Relaxed surfaces of Zr9O2N4 (P-3c1)

Miller indices refer to the conventional cell with roughly a = 5.7 Å, c = 15.7 Å. A slab's termination, or an adsorbate's site, needn't be the most stable one. Unless it was free, the lattice is the bulk crystal's, which may come from another functional.

A (10-11) slab (24 N, 12 O and 54 Zr atoms), relaxed in r2SCAN with the first 40 atoms held:
90
Lattice="5.6486 0 0 2.8243 16.4196 0 0 0 29.7018" pbc="T T F"
N 2.824 9.572 11.774
Zr 3.817 5.276 12.125
Zr 6.588 10.737 12.133
Zr 3.727 16.189 12.17
O 2.824 0.987 12.51
N 5.649 6.578 12.547
Zr 4.702 2.283 12.915
Zr 1.896 7.763 12.862
Zr 4.72 13.222 12.968
O 2.824 3.58 13.32
N 2.824 14.408 13.283
Zr 0.903 4.796 13.66
Zr 3.763 10.249 13.697
Zr 6.642 15.71 13.705
N 5.649 0.634 14.108
N 5.649 11.414 14.056
Zr 1.885 1.799 14.468
Zr 4.746 7.251 14.505
Zr 7.48 12.757 14.46
O 2.824 8.468 14.845
N 5.649 14.059 14.882
Zr 6.595 9.764 15.25
Zr 3.753 15.244 15.197
Zr 3.753 4.284 15.302
N 5.649 5.469 15.618
O 2.824 11.061 15.655
Zr 4.71 1.31 16.032
Zr 1.831 6.772 16.04
Zr 4.746 12.278 15.995
N 2.824 2.475 16.391
N 5.649 8.115 16.443
Zr 0.993 3.818 16.795
Zr 3.763 9.28 16.803
Zr 6.551 14.732 16.839
N 2.824 5.121 17.217
O 2.824 15.949 17.18
Zr 4.72 6.306 17.532
Zr 1.878 0.826 17.585
Zr 7.544 11.765 17.637
N 5.649 12.95 17.952
Zr 3.825 1.261 7.69
O 5.599 2.319 7.924
Zr 1.639 3.619 8.349
Zr 7.448 14.71 8.452
N 5.634 15.843 8.572
O 5.656 4.99 8.759
Zr 0.954 0.675 9.003
Zr 3.93 6.128 9.121
Zr 6.778 11.755 9.197
N 2.894 12.845 9.304
N 2.774 2.083 9.403
Zr 4.688 3.267 9.836
Zr 4.692 14.186 9.758
Zr 1.799 8.732 9.991
O 5.68 9.985 10.121
N 2.826 15.484 10.209
Zr 3.751 0.29 10.586
Zr 6.589 5.725 10.639
Zr 3.751 11.18 10.566
N 2.839 6.916 10.834
O 5.636 12.521 10.94
Zr 1.874 2.751 11.35
Zr 4.696 8.211 11.35
Zr 7.58 13.719 11.371
N 5.646 3.923 11.751
O 5.648 2.123 17.973
Zr 3.733 3.356 18.342
Zr 6.569 8.807 18.341
Zr 3.787 14.268 18.404
N 2.847 9.973 18.739
N 5.624 15.594 18.921
Zr 4.677 0.352 19.07
Zr 1.937 5.81 19.113
Zr 4.704 11.344 19.163
O 5.637 7.06 19.536
N 2.854 12.586 19.626
Zr 6.707 13.764 19.749
Zr 3.745 8.374 19.929
Zr 1.032 2.779 19.951
N 2.877 4.022 20.373
O 5.667 9.612 20.394
Zr 7.481 10.811 20.482
Zr 4.683 5.421 20.708
Zr 4.458 16.35 20.659
N 5.497 0.974 20.92
N 2.868 6.703 21.168
Zr 6.768 7.795 21.284
Zr 4.127 2.457 21.468
N 5.663 3.843 21.757
Zr 1.801 4.849 22.059

A (11-26) slab (48 N, 24 O and 108 Zr atoms), relaxed in r2SCAN:
180
Lattice="9.7836 0 0 0 23.0831 0 0 0 27.7192" pbc="T T F"
Zr 0.051 8.467 7.735
N 6.55 4.624 8.831
Zr 5.059 2.989 8.893
Zr 8.136 2.952 8.858
N 8.11 8.48 8.895
Zr 8.349 10.785 8.875
Zr 1.638 10.943 8.917
O 0.009 12.474 8.916
Zr 1.735 18.33 8.917
Zr 4.909 18.507 8.922
N 3.302 20.052 8.9
Zr 1.579 3.258 8.952
N 1.705 8.685 9.043
Zr 8.085 18.698 8.952
N 6.505 20.215 9.041
O 0.034 4.762 9.055
N 3.148 12.736 9.08
N 1.636 16.187 9.135
O 4.915 0.788 9.187
N 8.167 0.883 9.244
O 4.858 16.344 9.242
Zr 8.124 6.209 9.351
Zr 1.547 6.418 9.445
Zr 1.571 14.098 9.371
Zr 4.795 14.103 9.385
Zr 4.822 21.624 9.408
Zr 4.969 6.103 9.472
Zr 8.123 13.902 9.545
Zr 1.742 21.484 9.518
Zr 8.048 21.81 9.484
Zr 6.539 8.733 10.507
Zr 3.254 1.031 10.617
Zr 3.292 8.738 10.636
Zr 0.011 16.525 10.649
Zr 0.031 1.027 10.677
Zr 6.52 0.999 10.721
Zr 9.74 8.758 10.681
Zr 3.248 16.446 10.731
Zr 6.535 16.431 10.703
N 3.291 6.446 10.838
N 6.514 14.145 10.845
N 1.634 2.574 10.931
N 6.521 6.509 10.941
O 4.909 10.28 10.895
O 0.012 21.849 10.892
N 8.117 10.361 10.975
O 9.765 14.248 10.972
N 8.136 18.014 10.962
N 3.277 21.9 11.023
O 4.885 2.656 11.058
N 1.626 18.087 11.096
Zr 6.486 11.89 11.233
Zr 3.292 11.95 11.192
Zr 0.028 4.19 11.345
Zr 3.223 4.241 11.273
Zr 6.589 4.205 11.293
Zr 0.029 11.914 11.304
Zr 3.269 19.587 11.329
Zr 9.75 19.616 11.335
Zr 6.557 19.618 11.371
Zr 1.694 6.698 12.527
Zr 4.871 6.713 12.505
Zr 4.924 14.399 12.517
Zr 8.118 6.641 12.56
Zr 1.623 14.359 12.624
Zr 8.09 14.392 12.58
Zr 1.634 22.056 12.617
Zr 4.872 22.062 12.62
Zr 8.161 22.068 12.609
N 8.164 4.371 12.839
O -0.001 8.23 12.833
N 1.665 12.077 12.79
N 6.523 0.487 12.888
N 3.266 8.329 12.905
O 4.89 12.127 12.897
N 3.259 15.898 12.879
O 4.89 19.769 12.899
O 0.003 0.594 12.96
N 1.642 4.472 12.951
N 6.517 16.005 12.956
N 8.15 19.868 13.016
Zr 1.655 2.186 13.177
Zr 4.917 9.838 13.164
Zr 1.639 9.862 13.168
Zr 8.159 9.853 13.161
Zr 8.136 17.58 13.199
Zr 4.929 2.117 13.268
Zr 8.115 2.135 13.263
Zr 1.679 17.528 13.254
Zr 4.859 17.502 13.269
Zr 0.033 12.353 14.45
Zr 3.237 4.586 14.543
Zr 6.561 4.637 14.457
Zr 9.747 4.656 14.451
Zr 3.213 12.328 14.466
Zr 6.539 12.275 14.52
Zr 3.252 19.994 14.551
Zr 6.517 20.002 14.558
Zr 9.759 20.017 14.555
N 6.526 9.987 14.704
N 3.25 2.301 14.768
O 4.889 6.178 14.759
N 8.152 6.285 14.831
O 0.002 10.087 14.82
N 8.158 13.85 14.763
N 1.633 13.957 14.84
O 0.002 17.728 14.822
N 1.626 21.526 14.814
N 6.512 2.402 14.88
N 3.227 17.778 14.929
O 4.892 21.626 14.886
Zr 0.02 7.794 15.099
Zr 3.258 7.8 15.102
Zr 6.514 7.787 15.11
Zr 3.268 15.496 15.095
Zr 6.585 15.463 15.139
Zr 0.021 0.059 15.214
Zr 3.198 0.074 15.192
Zr 6.558 0.131 15.16
Zr 9.751 15.457 15.203
Zr 8.119 10.237 16.348
Zr 1.669 2.531 16.446
Zr 4.864 2.582 16.374
Zr 8.086 2.568 16.426
Zr 4.926 10.24 16.384
Zr 1.622 10.268 16.39
Zr 4.863 17.941 16.415
Zr 1.6 17.905 16.527
Zr 8.189 17.965 16.486
N 3.266 11.769 16.623
O 0.007 4.116 16.661
N 1.615 7.955 16.696
O 4.91 15.608 16.747
N 6.559 19.494 16.745
N 8.154 0.263 16.778
N 3.258 4.198 16.788
O 4.88 8.006 16.827
N 6.54 11.842 16.757
O 9.767 19.576 16.824
N 1.601 0.327 16.881
N 8.162 15.71 16.874
Zr 4.861 5.745 17.042
Zr 8.156 5.774 16.998
Zr 1.644 13.41 16.989
Zr 8.14 13.424 17.016
Zr 4.936 21.097 17.038
Zr 1.637 5.741 17.102
Zr 4.881 13.33 17.07
Zr 1.6 21.118 17.083
Zr 8.137 21.123 17.212
Zr 9.706 0.669 18.247
Zr 6.628 8.046 18.235
Zr 3.149 8.371 18.201
Zr 6.553 15.953 18.174
Zr 3.344 0.354 18.274
Zr 0.07 8.231 18.311
Zr 0.097 15.752 18.335
Zr 3.321 15.758 18.348
Zr 6.552 0.563 18.368
N 6.508 5.889 18.476
O 9.76 5.984 18.532
O 0.033 13.511 18.477
N 3.256 13.669 18.585
N 1.744 17.119 18.639
O 4.858 2.01 18.665
N 8.171 9.64 18.678
N 3.187 21.171 18.676
Zr 3.313 3.514 18.767
Zr 9.617 3.783 18.827
N 1.589 9.803 18.819
Zr 6.59 11.157 18.767
Zr 9.766 11.348 18.797
Zr 3.157 11.526 18.802
O 4.883 17.382 18.803
Zr 3.254 18.912 18.802
Zr 6.327 19.07 18.844
N 6.566 21.375 18.824
N 8.125 2.148 18.888
Zr 6.539 3.82 18.861
Zr 4.84 21.388 19.984

A (10-10) slab (48 N, 24 O and 108 Zr atoms), relaxed in r2SCAN:
180
Lattice="5.6486 0 0 0 31.3478 0 0 0 29.7501" pbc="T T F"
O 2.795 2.51 7.653
Zr 4.485 3.874 7.691
O 2.852 5.3 7.694
Zr 1.127 6.482 7.7
Zr 4.66 9.233 7.735
O 2.923 10.38 7.669
Zr 1.226 11.686 7.694
O 2.807 13.182 7.665
Zr 4.63 14.254 7.724
Zr 1.007 1.445 7.752
N 5.643 -0.002 9.128
N 5.609 2.74 9.146
N 0.051 7.742 9.106
N 0.095 10.522 9.142
N 0.032 15.482 9.144
Zr 3.782 1.259 9.181
Zr 1.892 3.964 9.234
Zr 1.937 9.087 9.216
Zr 3.84 11.783 9.211
Zr 3.998 16.918 9.224
Zr 1.602 19.531 9.194
Zr 1.485 24.731 9.151
Zr 4.018 27.418 9.188
Zr 3.806 6.552 9.266
Zr 1.924 14.358 9.27
N 5.523 18.405 9.288
Zr 3.818 22.299 9.291
N 5.565 23.41 9.335
N 0.147 26.339 9.253
Zr 1.761 30.163 9.323
N 2.78 20.769 10.637
N 2.834 28.631 10.627
Zr 0.962 16.959 10.693
N 2.725 23.576 10.676
Zr 4.569 24.898 10.709
N 2.817 0.075 10.782
Zr 0.929 1.362 10.807
Zr 4.715 3.914 10.821
Zr 1.042 6.556 10.826
Zr 4.79 9.136 10.794
Zr 0.986 11.736 10.822
Zr 4.675 14.337 10.838
N 2.855 15.753 10.759
Zr 4.646 19.607 10.825
Zr 0.918 22.132 10.766
Zr 0.962 27.465 10.844
Zr 4.685 30.045 10.751
N 2.848 5.153 10.872
N 2.893 7.918 10.852
N 2.853 12.974 10.862
Zr 3.784 6.544 12.44
Zr 1.93 14.376 12.428
Zr 3.73 16.951 12.446
O 5.63 18.225 12.409
Zr 1.842 19.586 12.374
O 5.59 20.938 12.41
Zr 3.648 22.214 12.379
Zr 1.88 24.799 12.423
O 5.625 26.099 12.409
Zr 3.756 27.459 12.379
O 0.002 28.812 12.411
Zr 1.932 30.058 12.399
Zr 3.709 1.299 12.479
O 5.632 2.57 12.466
Zr 1.881 3.923 12.469
O 0.027 5.281 12.462
Zr 1.979 9.125 12.505
O 0.068 10.387 12.465
Zr 3.813 11.736 12.461
O 0.029 13.103 12.458
N 2.797 18.371 14.023
Zr 4.663 19.593 14.033
N 2.764 23.438 14.016
Zr 4.621 24.805 14.021
N 2.806 26.215 14.011
Zr 0.935 27.433 14.037
Zr 0.987 1.298 14.089
N 2.836 2.704 14.086
Zr 4.721 3.92 14.09
N 2.87 7.762 14.101
Zr 4.709 9.132 14.114
N 2.864 10.535 14.097
Zr 0.977 11.755 14.09
Zr 4.732 14.371 14.136
N 2.834 15.599 14.063
Zr 0.986 16.966 14.053
Zr 0.866 22.21 14.074
Zr 4.726 30.056 14.096
N 2.827 31.276 14.055
Zr 0.968 6.54 14.159
Zr 3.741 16.977 15.614
Zr 3.764 22.216 15.636
N 5.602 23.586 15.649
Zr 1.857 24.808 15.591
N 5.646 0.072 15.695
Zr 3.747 1.292 15.654
Zr 1.89 3.915 15.713
N 0.018 5.133 15.739
Zr 3.851 6.543 15.729
N 0.061 7.909 15.734
Zr 1.958 9.138 15.676
Zr 3.81 11.754 15.717
N 0.028 12.976 15.727
Zr 1.838 14.382 15.697
N 5.639 15.749 15.687
Zr 1.847 19.593 15.66
N 5.609 20.813 15.653
Zr 3.751 27.428 15.66
N 5.637 28.644 15.664
Zr 1.838 30.049 15.661
Zr 0.846 22.222 17.245
O 2.822 2.536 17.339
O 2.847 5.248 17.341
Zr 0.944 6.549 17.327
O 2.883 10.41 17.34
O 2.843 13.123 17.341
Zr 4.743 14.397 17.304
Zr 0.894 16.971 17.322
O 2.796 18.245 17.292
Zr 4.66 19.612 17.29
O 2.756 20.961 17.285
Zr 4.689 24.804 17.31
O 2.797 26.067 17.288
Zr 0.943 27.425 17.281
O 2.841 28.778 17.284
Zr 4.763 30.049 17.271
Zr 0.892 1.29 17.351
Zr 4.717 3.889 17.371
Zr 4.825 9.134 17.371
Zr 0.983 11.762 17.376
Zr 1.863 3.883 18.906
Zr 3.827 11.741 18.925
Zr 3.798 17.01 18.912
N 5.62 18.374 18.888
Zr 1.839 19.612 18.928
N 5.58 23.43 18.898
Zr 1.783 24.792 18.924
N 5.625 26.194 18.878
Zr 3.758 27.434 18.929
Zr 1.896 29.986 18.943
Zr 3.788 1.303 19
Zr 3.904 6.45 19.041
Zr 1.906 9.216 18.984
N 5.618 15.595 18.991
Zr 3.682 22.211 18.956
N 0.007 31.272 18.968
N 5.639 2.717 19.123
N 0.099 7.772 19.074
N 0.044 10.579 19.113
Zr 1.862 14.389 19.057
Zr 1.063 1.185 20.427
N 2.908 7.938 20.415
N 2.677 5.009 20.497
Zr 4.655 9.049 20.459
N 2.95 12.943 20.462
Zr 4.475 14.43 20.526
Zr 0.9 16.99 20.48
Zr 4.633 19.565 20.539
Zr 0.888 22.261 20.535
Zr 4.667 24.795 20.485
Zr 0.932 27.384 20.516
N 2.83 0.002 20.622
Zr 4.455 3.93 20.562
Zr 1.34 6.617 20.599
Zr 1.222 11.817 20.556
N 2.792 15.866 20.606
N 2.729 20.826 20.608
N 2.773 23.606 20.644
N 2.864 28.608 20.604
Zr 4.691 30.089 20.569
Zr 3.843 17.093 22.026
Zr 3.813 22.115 22.015
Zr 1.697 24.865 22.05
Zr 1.817 29.903 21.998
O 0.017 18.166 22.085
Zr 1.598 19.662 22.056
O 5.55 20.968 22.081
O 5.621 26.048 22.056
Zr 3.988 27.474 22.059
O 0.029 28.838 22.097
